Relaxed structures from a DFT study of the (301)[010] symmetric tilt grain boundary in C11b MoSi2

They can include metastable forms and reference structures, such as a clean host or a free molecule. Learned potentials proposed many of the starting structures, and made any amorphous part.

One form of the boundary (22 Mo and 44 Si atoms), relaxed in r2SCAN:
66
Lattice="3.2018 0 0 -1.6009 11.836 0 0 0 23.9348" pbc="T T T"
Mo 0 9.237 0.22
Si 1.601 0.02 0.538
Si 1.601 2.574 0.818
Mo 1.601 5.163 1.143
Si 1.601 7.75 1.54
Si 1.601 10.302 1.934
Mo 0 1.071 2.244
Si 0 3.66 2.529
Si 0 6.249 2.91
Mo 0 8.804 3.41
Si 0 11.416 3.697
Si 1.601 2.161 4.027
Mo 1.601 4.752 4.223
Si 1.601 7.14 4.724
Si 1.601 9.962 5.084
Mo 0 0.668 5.349
Si 0 3.456 5.523
Si 0 8.443 6.374
Mo 0 5.89 6.669
Si 1.601 0.312 7.246
Si 0 2.273 7.417
Mo 1.601 9.96 7.716
Si 1.601 7.323 8.113
Si 1.601 4.685 8.427
Mo 1.601 2.137 9.193
Si 0 11.42 9.431
Si 0 8.867 9.493
Mo 0 6.257 9.901
Si 0 3.697 10.334
Si 0 1.07 10.794
Mo 1.601 10.313 11.04
Si 1.601 7.735 11.313
Si 1.601 5.195 11.692
Mo 1.601 2.599 12.187
Si 0 11.816 12.505
Si 0 9.262 12.786
Mo 0 6.673 13.111
Si 0 4.086 13.507
Si 0 1.534 13.901
Mo 1.601 10.765 14.211
Si 1.601 8.176 14.496
Si 1.601 5.587 14.878
Mo 1.601 3.032 15.378
Si 1.601 0.42 15.665
Si 0 9.675 15.994
Mo 0 7.084 16.19
Si 0 4.696 16.692
Si 0 1.874 17.052
Mo 1.601 11.168 17.316
Si 1.601 8.38 17.491
Si 1.601 3.393 18.341
Mo 1.601 5.946 18.636
Si 0 11.524 19.213
Si 1.601 9.563 19.385
Mo 0 1.876 19.683
Si 0 4.513 20.08
Si 0 7.151 20.395
Mo 0 9.699 21.161
Si 1.601 0.416 21.398
Si 1.601 2.969 21.461
Mo 1.601 5.578 21.868
Si 1.601 8.139 22.301
Si 1.601 10.766 22.762
Mo 0 1.523 23.007
Si 0 4.101 23.281
Si 0 6.641 23.659

One form of the boundary (24 Mo and 48 Si atoms), relaxed in r2SCAN:
72
Lattice="3.2018 0 0 -1.6009 11.836 0 0 0 25.8239" pbc="T T T"
Si 1.601 4.017 0.161
Mo 1.601 6.609 0.56
Si 1.601 9.209 0.898
Si 1.601 11.782 1.258
Mo 0 2.509 1.618
Si 0 5.118 1.964
Si 0 7.671 2.321
Mo 0 10.286 2.676
Si 1.601 1.029 3.101
Si 1.601 3.59 3.214
Mo 1.601 6.183 3.667
Si 1.601 8.835 3.943
Si 1.601 11.329 4.473
Mo 0 2.029 4.907
Si 1.601 4.053 5.441
Si 0 5.957 5.559
Mo 0 9.836 5.878
Si 1.601 7.751 5.97
Si 1.601 0.498 6.247
Mo 0 4.269 7.291
Si 0 1.841 7.576
Si 1.601 10.934 7.854
Mo 1.601 8.545 8.247
Si 1.601 5.912 8.4
Si 1.601 3.294 8.976
Mo 1.601 0.713 9.234
Si 0 9.947 9.555
Si 0 7.37 9.865
Mo 0 4.797 10.322
Si 0 2.199 10.68
Si 1.601 11.468 11.006
Mo 1.601 8.89 11.357
Si 1.601 6.298 11.676
Si 1.601 3.748 12.052
Mo 1.601 1.128 12.42
Si 0 10.375 12.742
Si 0 7.819 13.073
Mo 0 5.227 13.472
Si 0 2.627 13.81
Si 0 0.054 14.17
Mo 1.601 9.327 14.53
Si 1.601 6.718 14.876
Si 1.601 4.165 15.233
Mo 1.601 1.55 15.588
Si 0 10.807 16.013
Si 0 8.246 16.126
Mo 0 5.653 16.579
Si 0 3.001 16.855
Si 0 0.507 17.384
Mo 1.601 9.807 17.819
Si 0 7.783 18.353
Si 1.601 5.879 18.471
Mo 1.601 2 18.79
Si 0 4.085 18.882
Si 0 11.338 19.159
Mo 1.601 7.567 20.203
Si 1.601 9.995 20.488
Si 0 0.902 20.766
Mo 0 3.291 21.159
Si 0 5.924 21.312
Si 0 8.542 21.887
Mo 0 11.123 22.146
Si 1.601 1.889 22.467
Si 1.601 4.466 22.776
Mo 1.601 7.039 23.233
Si 1.601 9.637 23.592
Si 0 0.368 23.918
Mo 0 2.946 24.269
Si 0 5.538 24.588
Si 0 8.088 24.964
Mo 0 10.708 25.332
Si 1.601 1.461 25.654

One form of the boundary (24 Mo and 48 Si atoms), relaxed in r2SCAN:
72
Lattice="3.2018 0 0 -1.6009 11.836 0 0 0 25.9096" pbc="T T T"
Si 0 5.274 0.116
Mo 0 7.884 0.556
Si 0 10.492 0.895
Si 1.601 1.2 1.21
Mo 1.601 3.79 1.507
Si 1.601 6.402 1.908
Si 1.601 8.981 2.306
Mo 1.601 11.533 2.651
Si 0 2.296 2.978
Si 0 4.845 3.243
Mo 0 7.493 3.697
Si 0 10.028 4.17
Si 1.601 0.75 4.372
Mo 1.601 3.413 4.595
Si 1.601 5.943 4.73
Si 1.601 8.414 5.845
Mo 1.601 11.109 5.901
Si 0 1.92 5.961
Si 1.601 5.451 6.978
Si 1.601 0.553 7.518
Mo 1.601 3.039 7.484
Si 0 9.838 7.608
Mo 0 7.193 8.015
Si 0 4.583 8.636
Si 0 1.983 9.038
Mo 1.601 11.232 9.212
Si 1.601 8.674 9.459
Si 1.601 6.153 9.883
Mo 1.601 3.537 10.413
Si 1.601 0.894 10.687
Si 0 10.187 10.946
Mo 0 7.621 11.283
Si 0 5.035 11.73
Si 0 2.448 12.106
Mo 1.601 11.684 12.416
Si 1.601 9.11 12.712
Si 1.601 6.562 13.07
Mo 1.601 3.952 13.511
Si 1.601 1.344 13.849
Si 0 10.636 14.165
Mo 0 8.046 14.462
Si 0 5.434 14.863
Si 0 2.855 15.26
Mo 0 0.303 15.605
Si 1.601 9.54 15.933
Si 1.601 6.991 16.198
Mo 1.601 4.343 16.651
Si 1.601 1.808 17.125
Si 0 11.086 17.327
Mo 0 8.423 17.55
Si 0 5.893 17.685
Si 0 3.422 18.8
Mo 0 0.726 18.856
Si 1.601 9.916 18.915
Si 0 6.385 19.932
Mo 0 8.797 20.439
Si 0 11.283 20.473
Si 1.601 1.998 20.563
Mo 1.601 4.643 20.969
Si 1.601 7.253 21.591
Si 1.601 9.853 21.993
Mo 0 0.604 22.167
Si 0 3.162 22.413
Si 0 5.683 22.838
Mo 0 8.299 23.368
Si 0 10.942 23.642
Si 1.601 1.649 23.901
Mo 1.601 4.215 24.238
Si 1.601 6.801 24.685
Si 1.601 9.388 25.061
Mo 0 0.152 25.371
Si 0 2.726 25.667

One form of the boundary (22 Mo and 44 Si atoms), relaxed in r2SCAN:
66
Lattice="3.2018 0 0 -1.6009 11.836 0 0 0 23.55" pbc="T T T"
Si 1.601 2.639 0.302
Si 1.601 5.16 0.639
Mo 1.601 7.721 0.914
Si 1.601 10.329 1.236
Si 0 1.118 1.638
Mo 0 3.687 2.104
Si 0 6.223 2.406
Si 0 8.76 2.631
Mo 0 11.441 2.93
Si 1.601 2.254 3.57
Si 1.601 4.703 4.007
Mo 1.601 7.283 4.126
Si 1.601 9.862 4.241
Si 0 0.686 4.605
Mo 0 3.223 5.529
Si 0 5.916 5.738
Si 0 8.481 5.771
Mo 0 10.929 5.783
Si 0 0.729 6.904
Si 1.601 9.851 7.31
Mo 1.601 7.258 7.412
Si 1.601 4.634 7.498
Si 1.601 2.254 8.058
Mo 0 11.466 8.602
Si 0 8.741 8.917
Si 0 6.202 9.139
Mo 0 3.686 9.512
Si 0 1.113 9.934
Si 1.601 10.323 10.313
Mo 1.601 7.721 10.64
Si 1.601 5.168 10.931
Si 1.601 2.63 11.27
Mo 0 11.825 11.665
Si 0 9.197 12.077
Si 0 6.676 12.414
Mo 0 4.115 12.689
Si 0 1.507 13.011
Si 1.601 10.718 13.413
Mo 1.601 8.149 13.879
Si 1.601 5.613 14.181
Si 1.601 3.076 14.406
Mo 1.601 0.395 14.705
Si 0 9.582 15.345
Si 0 7.133 15.782
Mo 0 4.553 15.901
Si 0 1.974 16.016
Si 1.601 11.15 16.38
Mo 1.601 8.613 17.304
Si 1.601 3.355 17.546
Si 1.601 5.92 17.513
Mo 1.601 0.907 17.558
Si 1.601 11.107 18.679
Si 0 1.985 19.085
Mo 0 4.578 19.187
Si 0 7.202 19.273
Si 0 9.582 19.833
Mo 1.601 0.37 20.377
Si 1.601 3.095 20.692
Si 1.601 5.634 20.914
Mo 1.601 8.15 21.287
Si 1.601 10.723 21.709
Si 0 1.513 22.088
Mo 0 4.115 22.415
Si 0 6.668 22.706
Si 0 9.206 23.045
Mo 1.601 0.011 23.44

One form of the boundary (50 Mo and 100 Si atoms), relaxed in r2SCAN:
150
Lattice="6.4036 0 0 1.6009 11.836 0 0 0 26.7202" pbc="T T T"
Si 2.4 0.774 0.101
Si 5.602 0.772 0.091
Si 2.4 3.34 0.452
Si 5.604 3.338 0.453
Mo 2.402 5.919 0.767
Mo 5.603 5.917 0.769
Si 2.401 8.498 1.082
Si 5.604 8.496 1.084
Si 2.402 11.064 1.445
Si 5.605 11.062 1.434
Mo 0.796 1.846 1.846
Mo 4.005 1.846 1.843
Si 0.794 4.429 2.224
Si 4.007 4.428 2.221
Si 4.005 6.96 2.528
Si 7.203 6.963 2.524
Mo 4.003 9.558 2.825
Mo 7.206 9.555 2.821
Si 2.403 0.365 3.229
Si 5.602 0.353 3.221
Si 2.391 2.94 3.634
Si 5.614 2.921 3.676
Mo 2.397 5.488 4
Mo 5.603 5.474 4.019
Si 2.403 8.049 4.235
Si 5.61 8.044 4.24
Si 5.584 10.632 4.495
Si 2.414 10.651 4.537
Mo 0.835 1.394 4.949
Mo 3.985 1.427 4.937
Si 3.959 3.99 5.481
Si 0.829 3.961 5.569
Si 4.015 6.537 5.796
Si 7.2 6.526 5.797
Mo 4.007 9.131 5.901
Mo 7.213 9.152 5.906
Si 7.108 11.733 6.155
Si 4.055 11.824 6.247
Si 0.312 1.409 7.448
Mo 2.454 2.486 7.448
Si 4.854 2.721 7.448
Mo 2.402 5.096 7.448
Mo 5.593 5.207 7.448
Si 2.401 7.782 7.448
Si 5.606 7.778 7.448
Si 2.426 10.297 7.448
Si 5.594 10.278 7.448
Si 4.055 11.824 8.649
Si 7.108 11.733 8.74
Mo 4.007 9.131 8.994
Mo 7.213 9.152 8.99
Si 4.015 6.537 9.1
Si 7.2 6.526 9.099
Si 0.829 3.961 9.327
Si 3.959 3.99 9.414
Mo 0.835 1.394 9.947
Mo 3.985 1.427 9.959
Si 5.584 10.632 10.4
Si 2.414 10.651 10.359
Si 2.403 8.049 10.661
Si 5.61 8.044 10.656
Mo 2.397 5.488 10.896
Mo 5.603 5.474 10.877
Si 5.614 2.921 11.219
Si 2.391 2.94 11.262
Si 2.403 0.365 11.667
Si 5.602 0.353 11.675
Mo 4.003 9.558 12.071
Mo 7.206 9.555 12.075
Si 4.005 6.96 12.367
Si 7.203 6.963 12.372
Si 0.794 4.429 12.671
Si 4.007 4.428 12.675
Mo 0.796 1.846 13.049
Mo 4.005 1.846 13.052
Si 2.402 11.064 13.451
Si 5.605 11.062 13.461
Si 2.401 8.498 13.814
Si 5.604 8.496 13.812
Mo 2.402 5.919 14.129
Mo 5.603 5.917 14.127
Si 2.4 3.34 14.444
Si 5.604 3.338 14.442
Si 2.4 0.774 14.794
Si 5.602 0.772 14.805
Mo 3.999 9.99 15.203
Mo 7.209 9.99 15.206
Si 3.997 7.408 15.581
Si 7.21 7.407 15.584
Si 0.801 4.873 15.884
Si 4 4.876 15.888
Mo 0.798 2.281 16.181
Mo 4.002 2.278 16.185
Si 2.402 11.483 16.581
Si 5.601 11.471 16.589
Si 2.391 8.915 17.036
Si 5.614 8.896 16.994
Mo 5.608 6.348 17.36
Mo 2.402 6.362 17.379
Si 2.395 3.792 17.6
Si 5.602 3.787 17.595
Si 2.42 1.204 17.856
Si 5.591 1.185 17.897
Mo 4.019 10.409 18.297
Mo 7.17 10.442 18.309
Si 4.046 7.846 18.841
Si 7.175 7.875 18.929
Si 0.804 5.31 19.157
Si 3.989 5.299 19.156
Mo 0.791 2.684 19.266
Mo 3.997 2.705 19.261
Si 0.896 0.103 19.516
Si 3.949 0.012 19.607
Si 5.579 1.539 20.808
Si 2.411 1.558 20.808
Si 2.398 4.058 20.808
Si 5.603 4.054 20.808
Mo 2.411 6.629 20.808
Mo 5.602 6.74 20.808
Si 3.151 9.115 20.808
Mo 5.55 9.35 20.808
Si 7.693 10.427 20.808
Si 3.949 0.012 22.009
Si 0.896 0.103 22.1
Mo 0.791 2.684 22.35
Mo 3.997 2.705 22.355
Si 0.804 5.31 22.459
Si 3.989 5.299 22.46
Si 7.175 7.875 22.687
Si 4.046 7.846 22.774
Mo 4.019 10.409 23.319
Mo 7.17 10.442 23.307
Si 5.591 1.185 23.719
Si 2.42 1.204 23.76
Si 2.395 3.792 24.016
Si 5.602 3.787 24.021
Mo 2.402 6.362 24.237
Mo 5.608 6.348 24.256
Si 2.391 8.915 24.58
Si 5.614 8.896 24.622
Si 2.402 11.483 25.035
Si 5.601 11.471 25.027
Mo 0.798 2.281 25.435
Mo 4.002 2.278 25.431
Si 0.801 4.873 25.732
Si 4 4.876 25.728
Si 3.997 7.408 26.035
Si 7.21 7.407 26.031
Mo 3.999 9.99 26.413
Mo 7.209 9.99 26.41

The cleaved cell (22 Mo and 44 Si atoms), relaxed in r2SCAN:
66
Lattice="3.2018 0 0 -1.6009 11.836 0 0 0 36.9348" pbc="T T F"
Si 0.002 8.338 6.996
Mo 0.002 5.812 7.341
Si 1.603 0.106 7.616
Si 0.002 3.314 7.701
Mo 1.603 9.921 8.279
Si 1.603 7.292 8.588
Si 1.603 4.756 8.939
Mo 1.603 2.159 9.342
Si 0.002 11.394 9.818
Si 0.002 8.829 9.977
Mo 0.002 6.251 10.418
Si 0.002 3.641 10.693
Si 0.002 1.112 11.061
Mo 1.603 10.329 11.455
Si 1.603 7.735 11.78
Si 1.603 5.165 12.128
Mo 1.603 2.581 12.525
Si 0.002 11.832 12.864
Si 0.002 9.269 13.204
Mo 0.002 6.658 13.545
Si 0.002 4.065 13.899
Si 0.002 1.523 14.272
Mo 1.603 10.771 14.603
Si 1.603 8.174 14.911
Si 1.603 5.569 15.291
Mo 1.603 3.017 15.753
Si 1.603 0.419 16.053
Si 0.002 9.674 16.392
Mo 0.002 7.074 16.6
Si 0.002 4.681 17.095
Si 0.002 1.871 17.443
Mo 1.603 11.168 17.711
Si 1.603 8.377 17.891
Si 1.603 3.391 18.747
Mo 1.603 5.939 19.038
Si 0.002 11.519 19.612
Si 1.603 9.557 19.784
Mo 0.002 1.87 20.077
Si 0.002 4.509 20.487
Si 0.002 7.146 20.811
Mo 0.002 9.697 21.557
Si 1.603 0.412 21.799
Si 1.603 2.971 21.866
Mo 1.603 5.575 22.266
Si 1.603 8.133 22.716
Si 1.603 10.763 23.166
Mo 0.002 1.527 23.398
Si 0.002 4.097 23.699
Si 0.002 6.631 24.08
Mo 0.002 9.232 24.535
Si 1.603 0.025 24.861
Si 1.603 2.591 25.166
Mo 1.603 5.153 25.485
Si 1.603 7.731 25.888
Si 1.603 10.321 26.253
Mo 0.002 1.084 26.554
Si 0.002 3.668 26.95
Si 0.002 6.209 27.301
Mo 0.002 8.813 27.659
Si 0.002 11.437 28.038
Si 1.603 2.132 28.369
Mo 1.603 4.737 28.63
Si 1.603 7.271 28.953
Si 1.603 9.987 29.328
Mo 0.002 0.673 29.636
Si 0.002 3.219 29.939
